Relaxed surfaces of Pt2KSb3BiFr3 (Pmn21)

Miller indices refer to the conventional cell with roughly a = 6.8 Å, b = 14.8 Å, c = 7.8 Å. A slab's termination, or an adsorbate's site, needn't be the most stable one. Unless it was free, the lattice is the bulk crystal's, which may come from another functional.

A (010) slab (2 Bi, 6 Fr, 2 K, 4 Pt and 6 Sb atoms), relaxed in r2SCAN+rVV10:
20
Lattice="6.853 0 0 0 7.5735 0 0 0 29.8268" pbc="T T F"
Fr 3.426 5.581 8.347
Bi 0 4.151 9.908
Sb 0 7.034 9.911
Fr 3.426 1.748 10.001
Pt 1.763 5.724 11.392
Pt 5.09 5.724 11.392
Sb 3.426 4.216 12.878
Fr 0 1.782 13.003
Sb 3.426 7.022 12.989
K 0 5.609 14.081
K 3.426 1.822 15.745
Sb 0 3.235 16.838
Fr 3.426 5.568 16.824
Sb 0 0.429 16.948
Pt 1.663 1.937 18.435
Pt 5.19 1.937 18.435
Fr 0 5.535 19.826
Bi 3.426 0.364 19.918
Sb 3.426 3.247 19.916
Fr 0 1.795 21.48

A (011) slab (4 Bi, 12 Fr, 4 K, 8 Pt and 12 Sb atoms), relaxed in r2SCAN+rVV10 with the first 13 atoms held:
40
Lattice="6.853 0 0 0 16.56 0 0 0 28.9162" pbc="T T F"
Sb 0 4.185 11.832
Fr 0 8.075 12.446
K 0 16.379 12.483
Sb 3.426 10.147 13.024
Sb 3.426 1.469 13.226
Fr 3.426 13.937 13.689
Fr 3.426 5.289 13.831
Fr 0 11.131 15.085
Fr 0 2.521 15.301
Sb 0 14.933 15.912
Bi 0 6.323 16.012
Fr 3.426 8.384 16.545
K 3.426 0.119 16.586
Fr 0 7.942 8.541
Fr 0 15.751 8.733
Sb 0 11.629 9.221
Bi 0 2.905 9.264
Fr 3.426 4.685 9.534
K 3.426 12.992 9.706
Bi 3.426 8.986 10.348
Sb 3.426 0.337 10.601
Pt 1.638 10.923 11.26
Pt 5.215 10.923 11.26
Pt 1.741 2.273 11.362
Pt 5.112 2.273 11.362
Sb 0 12.926 11.708
Bi 3.426 12.184 17.145
Sb 3.426 3.628 17.299
Pt 1.714 14.249 17.851
Pt 5.139 14.249 17.851
Pt 1.803 5.635 18.01
Pt 5.05 5.635 18.01
Sb 0 16.151 18.478
Sb 0 7.447 18.683
K 0 3.403 19.283
Fr 0 11.734 19.54
Sb 3.426 13.459 19.715
Sb 3.426 4.687 19.894
Fr 3.426 0.564 20.326
Fr 3.426 8.403 20.439

A (001) slab (4 Bi, 12 Fr, 4 K, 8 Pt and 12 Sb atoms), relaxed in r2SCAN+rVV10 with the first 16 atoms held:
40
Lattice="6.853 0 0 0 14.7267 0 0 0 30.9385" pbc="T T F"
Fr 0 9.674 13.511
K 0 0.805 13.597
Fr 3.426 6.563 13.553
Fr 3.426 12.808 13.553
Pt 1.746 3.492 13.716
Pt 5.107 3.492 13.716
Sb 3.426 1.932 15.012
Sb 0 4.985 15.015
Bi 3.426 9.752 15.923
Sb 0 12.677 15.985
Fr 0 1.919 17.339
Fr 3.426 5.053 17.298
Fr 0 8.163 17.34
K 3.426 13.922 17.384
Pt 1.681 11.235 17.502
Pt 5.172 11.235 17.502
Bi 3.426 10.079 8.407
Sb 0 12.569 8.629
Fr 0 8.37 9.22
K 3.426 13.71 9.587
Fr 3.426 5.47 9.927
Fr 0 1.741 9.98
Pt 1.655 11.197 10.23
Pt 5.198 11.197 10.23
Sb 3.426 9.552 11.275
Sb 0 12.84 11.459
Sb 3.426 2.09 12.148
Bi 0 5.011 12.108
Sb 3.426 9.708 18.813
Sb 0 12.774 18.836
Sb 3.426 1.927 19.435
Bi 0 5.203 19.517
Pt 1.769 3.513 20.805
Pt 5.084 3.513 20.805
Fr 0 9.374 20.908
Fr 3.426 12.933 20.929
K 0 1.009 21.358
Fr 3.426 6.349 21.767
Sb 3.426 2.072 22.272
Sb 0 4.693 22.37

A (021) slab (4 Bi, 12 Fr, 4 K, 8 Pt and 12 Sb atoms), relaxed in r2SCAN+rVV10 with the first 18 atoms held:
40
Lattice="6.853 0 0 0 21.126 0 0 0 30.2788" pbc="T T F"
Sb 0 16.673 12.819
Bi 3.426 12.49 12.996
Pt 1.681 14.656 13.033
Pt 5.172 14.656 13.033
Fr 3.426 8.568 13.629
Bi 0 6.445 13.781
Fr 0 2.615 14.32
Fr 3.426 18.351 14.431
Sb 3.426 14.547 15.009
Fr 0 12.398 15.122
Sb 0 8.516 15.78
Sb 3.426 4.45 15.922
Pt 1.746 6.543 15.945
Pt 5.107 6.543 15.945
Sb 0 20.004 16.221
K 3.426 0.748 16.303
Fr 0 16.137 16.649
Fr 3.426 10.2 17.323
Fr 3.426 2.556 8.038
Bi 0 0.887 8.647
Fr 0 18.284 9.185
Sb 0 3.09 10.491
Sb 3.426 20.161 10.549
Pt 1.752 1.138 10.78
Pt 5.101 1.138 10.78
K 3.426 16.024 10.867
Sb 0 14.48 11
Fr 3.426 4.591 11.986
K 0 20.264 12.552
Sb 3.426 0.822 12.777
K 0 4.925 17.881
Sb 0 1.064 18.035
Sb 3.426 6.398 17.99
Bi 3.426 17.99 18.33
Pt 1.635 20.108 18.357
Pt 5.218 20.108 18.357
Fr 3.426 2.699 19.49
Fr 0 17.715 20.318
Sb 3.426 20.058 20.346
Fr 0 0.348 21.649
